Relaxed crystal structures

HfNiAs (Pnma), relaxed in r2SCAN:
{"group": "Pnma", "cell": {"a": 6.418, "b": 3.838, "c": 7.278}, "sites": [["Hf", "4c", 0.0139, 0.25, 0.1855], ["Ni", "4c", 0.1656, 0.25, 0.5752], ["As", "4c", 0.2828, 0.25, 0.8928]]}

DyNiSi (Pnma), relaxed in r2SCAN:
{"group": "Pnma", "cell": {"a": 6.859, "b": 4.138, "c": 7.1}, "sites": [["Dy", "4c", 0.0102, 0.25, 0.201], ["Ni", "4c", 0.315, 0.25, 0.9183], ["Si", "4c", 0.1908, 0.25, 0.5887]]}

HfNiGe (Pnma), relaxed in r2SCANh:
{"group": "Pnma", "cell": {"a": 6.491, "b": 3.843, "c": 7.249}, "sites": [["Hf", "4c", 0.018, 0.25, 0.191], ["Ni", "4c", 0.1384, 0.25, 0.5621], ["Ge", "4c", 0.2648, 0.25, 0.8851]]}
